Relaxed structures from a DFT study of an N vacancy near the interface of SiO2 on the polar faces of Al0.25Ga0.75N

They can include metastable forms and reference structures, such as a clean host or a free molecule. Learned potentials proposed many of the starting structures, and made any amorphous part.

A reaction's end (Al20Ga59H8N74O73Si33, charge +1), relaxed in r2SCAN:
267
Lattice="11.4786 0 0 -0.4415 11.4701 0 0.8757 -0.6175 24.9292" pbc="T T T"
N 2.258 8.833 0.441
N 8.449 7.174 0.504
N 4.576 11.051 0.577
N 9.356 4.152 0.675
N 6.199 4.891 0.739
N 3.253 5.714 0.706
N 0.114 6.441 0.685
N 5.382 7.924 0.674
N 0.988 3.39 0.834
N 10.708 9.553 0.834
N 7.735 10.313 0.835
N 1.828 0.407 0.863
N 10.327 1.13 0.923
N 7.176 1.898 0.859
N 4.085 2.694 0.952
Ga 7.985 5.399 1.243
Ga 1.874 7.024 1.243
Ga 10.248 7.704 1.218
Ga 4.05 9.288 1.197
Ga 6.745 0.077 1.327
Ga 3.695 0.842 1.284
Ga 11.108 4.694 1.314
Ga 7.17 8.507 1.297
Al 1.004 10.058 1.261
Al 0.546 1.653 1.442
Ga 8.964 2.387 1.384
Ga 2.737 3.975 1.407
Al 4.974 6.169 1.361
Al 9.439 10.849 1.41
Ga 5.864 3.166 1.484
N 7.981 5.442 3.234
N 1.922 7.005 3.242
N 10.224 7.713 3.202
N 7.104 8.478 3.249
N 4.055 9.218 3.212
N 1.05 9.975 3.188
N 6.72 0.085 3.289
N 3.674 0.85 3.275
N 0.576 1.643 3.31
N 8.919 2.403 3.334
N 2.756 3.996 3.347
N 11.119 4.685 3.267
N 4.955 6.214 3.269
N 9.392 10.789 3.29
N 5.856 3.204 3.402
Ga 1.894 0.321 3.847
Ga 0.115 6.474 3.849
Al 5.37 7.98 3.849
Ga 10.727 9.494 3.832
Ga 10.269 1.121 3.893
Ga 7.156 1.873 3.942
Ga 4.068 2.654 3.917
Ga 0.982 3.436 3.923
Ga 9.341 4.207 3.899
Al 6.266 4.972 3.905
Al 3.211 5.743 3.891
Ga 8.46 7.215 3.868
Al 2.329 8.75 3.857
Ga 7.607 10.267 3.882
Ga 4.52 11.013 3.886
N 1.875 0.328 5.81
N 10.255 1.111 5.833
N 6.264 4.969 5.809
N 3.178 5.747 5.805
N 0.133 6.442 5.834
N 8.457 7.236 5.826
N 5.352 8.018 5.774
N 2.347 8.726 5.797
N 10.71 9.502 5.788
N 7.558 10.301 5.848
N 7.131 1.839 5.888
N 4.057 2.649 5.87
N 0.944 3.444 5.861
N 9.387 4.214 5.853
N 4.537 11.001 5.877
Al 6.712 0.086 6.433
Ga 3.637 0.846 6.417
Ga 0.548 1.626 6.423
Ga 8.924 2.402 6.42
Ga 2.726 3.954 6.447
Al 11.127 4.69 6.429
Al 1.87 6.969 6.403
Ga 10.239 7.724 6.413
Al 4.077 9.244 6.418
Ga 0.992 10.009 6.412
Ga 9.365 10.779 6.393
Ga 5.837 3.186 6.472
Ga 8.021 5.454 6.494
Ga 4.951 6.236 6.492
Ga 7.118 8.497 6.466
N 8.918 2.39 8.345
N 11.128 4.655 8.319
N 1.875 6.946 8.318
N 9.352 10.77 8.333
N 6.701 0.112 8.352
N 3.599 0.887 8.407
N 0.574 1.579 8.369
N 5.802 3.225 8.441
N 2.76 3.907 8.4
N 10.198 7.739 8.361
N 7.066 8.473 8.443
N 4.107 9.233 8.373
N 0.988 10.055 8.396
N 7.971 5.429 8.455
N 4.996 6.24 8.504
Al 1.859 0.351 8.937
Ga 10.238 1.098 8.923
Ga 11.53 6.452 8.911
Ga 2.312 8.73 8.905
Ga 4.501 11.055 8.88
Ga 7.158 1.921 8.985
Al 4.066 2.676 8.956
Ga 0.974 3.383 9.016
Ga 9.362 4.166 9.002
Ga 3.213 5.673 9.045
Ga 10.655 9.508 8.978
Ga 7.588 10.27 8.961
Al 6.266 4.948 9.135
Ga 8.444 7.219 9.079
Al 5.364 7.999 9.135
N 10.238 1.106 10.827
N 4.051 2.623 10.813
N 11.537 6.469 10.829
N 1.902 0.329 10.861
N 7.23 1.93 10.931
N 9.386 4.105 10.922
N 2.25 8.649 10.881
N 7.585 10.293 10.882
N 0.947 3.28 10.969
N 8.454 7.226 11.021
N 10.658 9.538 10.972
N 6.273 4.925 11.113
N 3.138 5.688 11.053
N 5.283 8.063 11.118
Ga 3.799 0.77 11.228
Al 1.764 6.884 11.229
Ga 0.973 10.021 11.278
Ga 6.816 0.19 11.528
Al 0.496 1.508 11.491
Al 9 2.376 11.529
Ga 11.152 4.654 11.519
Ga 9.342 10.837 11.507
Ga 5.788 3.08 11.61
Ga 2.704 3.804 11.685
Ga 8.133 5.402 11.703
Ga 10.236 7.711 11.721
Ga 7.158 8.525 11.668
Ga 4.925 6.162 11.83
Al 3.814 8.973 11.85
O 11.669 0.873 13.089
O 5.397 2.162 13.145
O 6.741 -0.279 13.231
O 9.296 2.138 13.22
H 2.795 3.714 13.202
O 11.461 5.193 13.225
H 10.495 7.881 13.219
O 2.958 9.24 13.322
O 8.79 5.327 13.389
O 7.544 8.85 13.424
H 3.43 0.61 13.544
H 2.693 0.739 13.469
O 4.94 6.301 13.648
O 8.986 11.057 13.641
Si 10.28 1.071 13.916
Si 7.441 10.341 14.002
Si 10.181 5.27 14.209
Si 5.428 2.407 14.738
O 6.529 3.594 14.94
Si 3.155 9.242 14.962
Si 4.311 6.351 15.146
O 4.297 10.354 15.114
O 3.914 2.745 15.208
O 10.308 3.989 15.186
O 3.124 5.234 15.247
O 10.23 6.557 15.226
O 10.706 1.445 15.423
O 3.598 7.775 15.382
O 6.949 10.454 15.533
O 5.907 1.159 15.643
O 1.308 3.188 15.639
Si 2.823 3.752 15.844
O 1.842 9.571 15.851
Si 11.213 2.921 15.967
Si 5.478 11.052 15.96
O 7.986 5.527 16.062
Si 7.339 4.034 16.263
O 5.361 6.288 16.4
Si 9.126 6.665 16.395
O 8.712 8.241 16.588
O 10.906 9.735 16.743
O 8.374 2.909 16.788
Si 0.964 9.447 17.221
O 3.084 3.827 17.415
Si 9.473 9.401 17.448
O 6.234 4.118 17.455
O 5.13 10.695 17.479
O 10.845 3.001 17.552
O 8.536 10.699 17.746
Si 5.809 5.633 17.837
O 9.687 6.234 17.854
O 1.069 7.996 17.981
Si 9.313 2.905 18.125
O 1.474 10.594 18.269
O 7.117 6.23 18.634
Si 3.22 4.652 18.78
O 4.536 5.608 18.817
O 1.941 5.622 18.946
O 9.903 8.905 18.935
Si 5.485 -0.34 19.032
O 9.143 1.549 18.966
Si 8.649 5.75 19.008
Si 8.544 0.061 19.1
O 8.852 4.138 19.085
O 4.513 0.954 19.176
Si 1.469 7.122 19.31
O 6.975 0.143 19.383
Si 1.722 -0.327 19.795
O 3.391 3.482 19.862
O 4.551 9.806 19.854
O 2.102 1.231 19.993
O 2.709 7.888 20.007
Si 3.582 1.906 20.124
O 11.236 10.88 20.23
Si 10.019 9.829 20.271
O 9.075 6.442 20.396
O 11.723 6.886 20.372
O 8.707 10.749 20.389
Si 3.345 9.178 20.744
O 2.217 10.334 20.835
Si 10.333 7.118 21.153
O 10.179 8.709 21.404
O 4.308 1.934 21.563
O 5.757 -0.238 22.091
O 3.66 8.71 22.279
Si 5.22 1.169 22.624
O 10.198 6.47 22.674
O 6.154 8.628 23.142
O 5.327 4.183 23.222
O 1.556 7.301 23.215
O 11.481 4.221 23.284
O 2.724 4.701 23.328
O 6.42 1.935 23.41
O 10.137 1.899 23.382
O 8.76 4.114 23.366
O 7.396 6.248 23.391
O 1.513 0.879 23.489
O 4.663 6.605 23.522
Si 2.676 8.385 23.543
Ga 5.982 10.36 23.511
O 8.165 -0.565 23.569
O 8.72 8.322 23.553
O 10.303 10.348 23.631
Ga 6.997 3.725 23.716
Ga 1.152 5.566 23.651
Si 8.953 6.74 23.69
O 1.947 9.853 23.677
O 4.1 0.633 23.755
Si 10.178 3.448 23.783
Si 4.176 5.074 23.826
Si 6.136 7.226 23.819
Ga 11.245 0.593 23.863
Si 2.674 -0.063 24.027
Si 8.826 9.85 23.99
H 1.892 2.761 24.737
H 11.531 9.027 24.741
H 8.008 1.256 24.762
H 5.063 2.128 24.869

A reaction's end (Al20Ga59H8N74O73Si33, charge +1), relaxed in r2SCAN:
267
Lattice="11.4786 0 0 -0.4415 11.4701 0 0.8757 -0.6175 24.9292" pbc="T T T"
N 2.281 8.844 0.435
N 8.471 7.186 0.507
N 4.6 11.065 0.57
N 9.38 4.166 0.669
N 6.221 4.905 0.73
N 3.275 5.727 0.702
N 0.137 6.454 0.683
N 5.404 7.938 0.669
N 7.2 1.914 0.849
N 1.013 3.405 0.828
N 10.734 9.566 0.827
N 7.761 10.329 0.832
N 1.855 0.423 0.855
N 10.354 1.143 0.914
N 4.108 2.708 0.941
Ga 8.007 5.411 1.24
Ga 1.898 7.037 1.24
Ga 10.272 7.717 1.215
Ga 4.073 9.302 1.191
Ga 6.769 0.094 1.319
Ga 3.721 0.857 1.277
Ga 11.132 4.708 1.311
Ga 7.193 8.523 1.292
Al 1.031 10.073 1.255
Al 0.573 1.668 1.435
Ga 8.99 2.4 1.374
Ga 2.762 3.989 1.404
Al 4.997 6.182 1.356
Al 9.467 10.863 1.404
Ga 5.886 3.181 1.474
N 8.006 5.458 3.23
N 1.95 7.023 3.239
N 10.252 7.729 3.199
N 7.13 8.493 3.241
N 4.082 9.235 3.206
N 1.079 9.993 3.181
N 6.749 0.103 3.28
N 3.701 0.868 3.266
N 0.606 1.661 3.303
N 8.948 2.421 3.323
N 2.783 4.013 3.343
N 11.148 4.703 3.264
N 4.98 6.229 3.264
N 9.425 10.805 3.283
N 5.88 3.222 3.391
Ga 1.924 0.338 3.842
Ga 0.144 6.492 3.846
Al 5.396 7.997 3.842
Ga 10.76 9.511 3.827
Ga 10.298 1.14 3.883
Ga 7.182 1.895 3.927
Ga 4.094 2.67 3.913
Ga 1.01 3.454 3.92
Ga 9.369 4.225 3.892
Al 6.29 4.988 3.901
Al 3.237 5.76 3.89
Ga 8.488 7.231 3.861
Al 2.357 8.769 3.854
Ga 7.638 10.282 3.867
Ga 4.548 11.031 3.878
N 1.907 0.349 5.804
N 10.286 1.133 5.822
N 9.417 4.237 5.844
N 6.288 4.984 5.806
N 3.203 5.766 5.807
N 0.165 6.465 5.832
N 8.488 7.253 5.819
N 5.381 8.034 5.764
N 2.378 8.748 5.796
N 10.749 9.521 5.783
N 7.597 10.314 5.827
N 7.16 1.869 5.87
N 4.082 2.667 5.865
N 0.974 3.466 5.859
N 4.573 11.02 5.864
Al 6.756 0.109 6.401
Ga 3.67 0.862 6.42
Ga 0.58 1.646 6.416
Ga 8.953 2.424 6.404
Al 11.156 4.713 6.423
Al 1.9 6.993 6.405
Ga 10.269 7.745 6.406
Al 4.112 9.265 6.41
Ga 1.027 10.035 6.416
Ga 9.401 10.798 6.375
Ga 5.858 3.202 6.471
Ga 2.756 3.97 6.451
Ga 8.047 5.472 6.485
Ga 4.978 6.256 6.488
Ga 7.146 8.514 6.453
N 6.772 0.136 8.295
N 8.949 2.418 8.328
N 11.154 4.686 8.314
N 1.906 6.979 8.327
N 9.398 10.79 8.313
N 3.647 0.89 8.401
N 0.608 1.605 8.362
N 5.815 3.237 8.449
N 2.79 3.921 8.41
N 7.99 5.447 8.446
N 10.227 7.763 8.355
N 7.094 8.487 8.43
N 4.151 9.256 8.357
N 1.028 10.089 8.409
N 5.02 6.26 8.504
Ga 4.579 11.082 8.845
Ga 10.266 1.121 8.901
Ga 0.08 6.48 8.91
Ga 2.362 8.771 8.905
Ga 7.634 10.285 8.922
Al 1.908 0.393 8.952
Ga 7.189 1.938 8.957
Al 4.081 2.662 8.976
Ga 0.993 3.409 9.008
Ga 9.385 4.19 8.989
Ga 3.239 5.695 9.041
Ga 10.693 9.531 8.969
Al 6.284 4.963 9.128
Ga 8.472 7.236 9.066
Al 5.389 8.02 9.131
H 4.853 11.178 10.583
N 10.224 1.133 10.805
N 4.04 2.634 10.839
N 11.562 6.504 10.832
N 7.654 10.28 10.844
N 1.873 0.398 10.87
N 7.238 1.939 10.911
N 9.395 4.129 10.909
N 2.297 8.711 10.888
N 0.945 3.319 10.963
N 8.48 7.234 11.009
N 10.692 9.557 10.966
N 6.283 4.934 11.112
N 3.153 5.732 11.058
N 5.303 8.072 11.128
Al 1.782 6.94 11.226
Ga 0.996 10.071 11.263
Ga 6.886 0.168 11.441
Al 0.457 1.549 11.479
Al 8.995 2.4 11.511
Ga 11.153 4.689 11.512
Ga 9.377 10.854 11.49
Ga 5.805 3.085 11.597
Ga 7.187 8.533 11.646
Ga 3.565 1.007 11.664
Ga 2.688 3.88 11.677
Ga 8.145 5.419 11.692
Ga 10.254 7.738 11.719
Ga 4.953 6.166 11.847
Al 3.822 8.865 11.952
H 4.041 -0.109 12.616
O 6.697 -0.312 13.141
O 11.634 0.898 13.073
O 5.354 2.205 13.136
O 9.27 2.162 13.206
H 2.768 3.716 13.193
O 11.426 5.199 13.229
H 10.485 7.899 13.223
O 8.752 5.319 13.393
O 7.547 8.852 13.405
O 2.918 8.971 13.404
O 8.948 11.08 13.615
O 4.904 6.365 13.666
Si 10.247 1.088 13.902
Si 7.406 10.349 13.957
Si 10.145 5.263 14.211
Si 5.375 2.394 14.735
O 6.474 3.573 14.979
Si 3.132 9.145 15.025
O 4.246 10.303 15.066
O 3.85 2.702 15.187
O 10.275 3.981 15.187
O 3.122 5.209 15.232
Si 4.313 6.326 15.186
O 10.192 6.546 15.232
O 10.674 1.441 15.413
O 6.897 10.453 15.482
O 5.846 1.123 15.605
O 1.273 3.194 15.638
O 3.631 7.736 15.568
Si 2.793 3.736 15.837
O 1.811 9.519 15.875
Si 5.417 11.018 15.918
Si 11.182 2.914 15.964
O 7.972 5.475 16.087
Si 7.315 3.988 16.292
O 5.385 6.189 16.41
Si 9.096 6.631 16.41
O 8.662 8.202 16.601
O 10.866 9.694 16.734
O 8.358 2.858 16.788
Si 0.919 9.418 17.234
O 3.08 3.81 17.404
Si 9.433 9.367 17.443
O 5.073 10.665 17.441
O 6.24 4.056 17.514
O 10.826 2.977 17.551
O 8.496 10.668 17.727
Si 5.806 5.575 17.871
O 9.673 6.209 17.865
O 1.033 7.976 18.003
Si 9.297 2.867 18.126
O 1.416 10.58 18.27
O 7.107 6.189 18.663
Si 3.196 4.625 18.777
O 4.52 5.57 18.834
O 1.919 5.597 18.932
O 9.871 8.885 18.931
Si 5.442 -0.356 18.992
O 9.13 1.51 18.965
Si 8.644 5.714 19.023
Si 8.507 0.03 19.08
O 4.469 0.937 19.139
O 8.844 4.101 19.088
O 6.934 0.131 19.333
Si 1.46 7.096 19.316
Si 1.679 -0.355 19.803
O 4.516 9.802 19.834
O 3.339 3.45 19.855
O 2.082 1.193 20.023
O 2.717 7.846 19.998
Si 3.559 1.879 20.116
O 11.187 10.872 20.236
Si 9.979 9.809 20.266
O 9.08 6.4 20.41
O 11.726 6.867 20.39
O 8.652 10.711 20.374
Si 3.326 9.152 20.729
O 2.166 10.274 20.824
Si 10.33 7.1 21.159
O 10.154 8.691 21.396
O 4.33 1.922 21.532
O 5.78 -0.237 22.079
O 3.668 8.704 22.263
Si 5.244 1.174 22.604
O 10.211 6.472 22.686
O 6.169 8.637 23.133
O 5.342 4.188 23.218
O 1.566 7.315 23.218
O 11.504 4.229 23.276
O 2.743 4.714 23.325
O 6.443 1.945 23.385
O 10.16 1.908 23.379
O 8.78 4.119 23.361
O 7.414 6.256 23.39
O 1.537 0.889 23.48
O 4.685 6.614 23.518
Si 2.694 8.393 23.539
Ga 6.004 10.37 23.503
O 8.187 -0.556 23.565
Ga 1.17 5.577 23.649
O 8.733 8.331 23.561
O 10.325 10.356 23.619
O 4.124 0.648 23.741
Ga 7.017 3.733 23.706
Si 8.969 6.749 23.697
O 1.976 9.866 23.673
Si 10.2 3.458 23.777
Si 4.195 5.084 23.823
Si 6.155 7.238 23.815
Ga 11.27 0.601 23.854
Si 2.7 -0.05 24.02
Si 8.849 9.861 23.987
H 1.916 2.779 24.731
H 11.557 9.037 24.734
H 8.033 1.271 24.752
H 5.08 2.142 24.857

A reaction's end (Al20Ga59H8N74O73Si33, charge +1), relaxed in r2SCAN under constraints:
267
Lattice="11.4786 0 0 -0.4415 11.4701 0 0.8757 -0.6175 24.9292" pbc="T T T"
N 2.275 8.836 0.429
N 8.464 7.178 0.496
N 4.594 11.058 0.565
N 9.372 4.16 0.659
N 6.216 4.898 0.719
N 3.269 5.719 0.689
N 0.128 6.447 0.671
N 5.397 7.932 0.661
N 7.194 1.905 0.846
N 1.004 3.399 0.816
N 10.723 9.558 0.816
N 7.754 10.323 0.826
N 1.848 0.418 0.851
N 10.346 1.137 0.903
N 4.101 2.701 0.935
Ga 8.001 5.405 1.232
Ga 1.89 7.027 1.226
Ga 10.264 7.71 1.206
Ga 4.067 9.295 1.182
Al 1.019 10.066 1.239
Ga 6.762 0.085 1.315
Ga 3.715 0.849 1.27
Ga 11.123 4.702 1.301
Al 4.991 6.174 1.344
Ga 7.189 8.514 1.281
Al 0.563 1.664 1.424
Ga 8.984 2.395 1.366
Ga 2.753 3.982 1.39
Al 9.46 10.857 1.395
Ga 5.88 3.176 1.463
N 8 5.452 3.224
N 1.941 7.012 3.222
N 10.242 7.722 3.19
N 7.127 8.486 3.23
N 4.076 9.228 3.204
N 1.067 9.986 3.164
N 6.742 0.096 3.283
N 3.695 0.86 3.266
N 0.594 1.658 3.292
N 8.943 2.416 3.315
N 2.774 4.007 3.329
N 11.139 4.696 3.254
N 4.974 6.22 3.25
N 9.418 10.801 3.273
N 5.875 3.217 3.38
Ga 1.907 0.331 3.821
Ga 0.134 6.484 3.837
Al 5.397 7.984 3.826
Al 2.341 8.757 3.83
Ga 10.749 9.503 3.819
Ga 10.29 1.134 3.88
Ga 7.179 1.895 3.917
Ga 4.088 2.672 3.897
Ga 1.001 3.449 3.912
Ga 9.363 4.22 3.889
Al 6.285 4.982 3.893
Al 3.23 5.753 3.877
Ga 8.481 7.224 3.859
Ga 7.636 10.272 3.858
Ga 4.541 11.024 3.872
N 5.387 8.016 5.743
N 1.885 0.342 5.78
N 10.276 1.126 5.82
N 4.079 2.673 5.848
N 9.411 4.232 5.843
N 6.286 4.977 5.798
N 3.199 5.76 5.791
N 0.152 6.455 5.82
N 8.478 7.25 5.82
N 2.355 8.732 5.761
N 10.736 9.513 5.775
N 7.597 10.306 5.82
N 7.16 1.87 5.857
N 0.967 3.46 5.851
N 4.564 11.013 5.897
Al 6.78 0.114 6.377
Ga 3.63 0.884 6.373
Ga 0.569 1.643 6.414
Ga 8.95 2.423 6.41
Ga 2.747 3.97 6.446
Al 11.15 4.707 6.424
Al 1.887 6.979 6.39
Ga 10.262 7.736 6.407
Al 4.089 9.214 6.357
Ga 1.016 10.025 6.399
Ga 9.398 10.792 6.383
Ga 5.857 3.199 6.467
Ga 8.041 5.468 6.489
Ga 4.973 6.244 6.484
Ga 7.14 8.513 6.461
N 6.77 0.14 8.285
N 8.942 2.412 8.336
N 11.153 4.677 8.315
N 1.897 6.961 8.301
N 4.121 9.203 8.287
N 9.392 10.789 8.324
N 3.623 0.893 8.376
N 0.607 1.598 8.357
N 5.818 3.231 8.439
N 2.788 3.913 8.398
N 7.987 5.446 8.45
N 10.222 7.755 8.356
N 7.085 8.502 8.447
N 1.018 10.081 8.378
N 5.017 6.249 8.495
Ga 4.537 11.048 8.509
Ga 10.27 1.123 8.911
Ga 0.083 6.473 8.916
Ga 2.336 8.751 8.886
Al 1.888 0.374 8.96
Ga 7.18 1.934 8.971
Al 4.084 2.667 8.977
Ga 0.997 3.4 9.017
Ga 9.385 4.189 8.995
Ga 3.232 5.686 9.045
Ga 10.695 9.523 8.97
Ga 7.637 10.299 8.963
Al 6.28 4.958 9.138
Ga 8.466 7.237 9.077
Al 5.376 8.005 9.132
H 5.619 10.11 10.17
H 5.061 10.534 10.477
N 10.251 1.142 10.814
N 4.05 2.606 10.826
N 11.584 6.505 10.836
N 2.295 8.698 10.846
N 1.875 0.376 10.875
N 7.253 1.973 10.926
N 9.413 4.143 10.915
N 7.678 10.323 10.905
N 0.958 3.308 10.969
N 3.157 5.712 11.045
N 8.476 7.242 11.018
N 10.712 9.541 10.963
N 6.276 4.939 11.113
N 5.284 8.086 11.141
Al 1.814 6.941 11.239
Ga 1.018 10.053 11.277
Ga 3.787 0.754 11.432
Al 0.5 1.536 11.502
Al 9.035 2.423 11.521
Ga 11.183 4.694 11.512
Ga 9.436 10.853 11.494
Ga 5.771 3.092 11.611
Ga 7.057 0.283 11.651
Ga 2.723 3.826 11.674
Ga 8.135 5.42 11.697
Ga 10.263 7.728 11.719
Ga 7.18 8.537 11.678
Ga 4.933 6.203 11.842
Al 3.815 9.117 11.876
O 11.622 0.867 13.082
O 5.386 2.127 13.133
O 9.237 2.085 13.212
H 2.803 3.753 13.194
O 11.436 5.2 13.232
H 10.487 7.894 13.224
O 6.764 -0.324 13.264
O 2.862 9.104 13.335
O 8.758 5.299 13.39
O 7.563 8.811 13.443
O 4.942 6.281 13.666
O 8.986 11.024 13.711
Si 10.247 1.048 13.932
Si 7.46 10.287 14.051
Si 10.152 5.256 14.208
Si 5.388 2.356 14.732
O 6.48 3.548 14.957
Si 3.113 9.176 14.96
O 4.266 10.293 15.043
O 3.865 2.682 15.184
O 10.281 3.967 15.175
O 3.125 5.192 15.247
Si 4.305 6.318 15.158
O 10.193 6.537 15.229
O 10.681 1.436 15.431
O 3.583 7.732 15.43
O 5.87 1.1 15.623
O 1.281 3.18 15.645
O 6.902 10.383 15.56
Si 2.807 3.714 15.838
O 1.822 9.539 15.864
Si 5.417 10.991 15.931
Si 11.188 2.912 15.969
O 7.955 5.487 16.065
Si 7.304 3.995 16.27
O 5.351 6.246 16.415
Si 9.088 6.631 16.397
O 8.674 8.208 16.589
O 10.88 9.691 16.727
O 8.35 2.875 16.786
Si 0.935 9.421 17.222
O 3.087 3.782 17.408
Si 9.45 9.367 17.436
O 5.021 10.648 17.444
O 6.216 4.079 17.477
O 10.818 2.99 17.553
O 8.526 10.676 17.721
Si 5.789 5.594 17.853
O 9.658 6.203 17.853
O 1.049 7.976 17.988
Si 9.287 2.878 18.123
O 1.424 10.579 18.268
O 7.094 6.197 18.651
Si 3.195 4.617 18.771
O 4.513 5.567 18.83
O 1.916 5.59 18.918
O 9.879 8.88 18.925
Si 5.433 -0.365 18.993
O 9.117 1.518 18.96
Si 8.628 5.718 19.015
Si 8.511 0.03 19.068
O 8.826 4.106 19.09
O 4.475 0.938 19.155
O 6.935 0.11 19.304
Si 1.459 7.09 19.303
Si 1.679 -0.358 19.799
O 4.513 9.796 19.844
O 3.335 3.452 19.863
O 2.08 1.19 20.023
O 2.712 7.837 20
Si 3.556 1.88 20.121
O 11.186 10.873 20.228
Si 9.979 9.809 20.258
O 9.068 6.409 20.399
O 11.718 6.864 20.372
O 8.652 10.711 20.365
Si 3.319 9.145 20.728
O 2.159 10.269 20.824
Si 10.325 7.1 21.144
O 10.154 8.691 21.39
O 4.317 1.924 21.543
O 5.78 -0.235 22.07
O 3.662 8.702 22.264
Si 5.238 1.17 22.603
O 10.205 6.467 22.672
O 6.164 8.633 23.127
O 5.339 4.186 23.204
O 1.559 7.309 23.211
O 8.774 4.115 23.349
O 11.497 4.221 23.266
O 2.736 4.709 23.313
O 6.435 1.94 23.389
O 10.152 1.901 23.369
O 7.408 6.251 23.38
O 1.533 0.882 23.472
O 4.678 6.609 23.508
Si 2.686 8.386 23.534
Ga 5.999 10.366 23.493
O 8.181 -0.56 23.559
Ga 1.162 5.57 23.636
O 8.727 8.325 23.554
O 10.318 10.35 23.612
O 4.122 0.63 23.739
Ga 7.011 3.73 23.695
Si 8.964 6.742 23.684
O 1.964 9.857 23.676
Ga 11.263 0.595 23.843
Si 10.192 3.451 23.767
Si 4.189 5.078 23.809
Si 6.149 7.232 23.805
Si 2.694 -0.058 24.015
Si 8.842 9.855 23.979
H 8.027 1.259 24.749
H 1.906 2.774 24.719
H 11.544 9.028 24.723
H 5.076 2.132 24.851
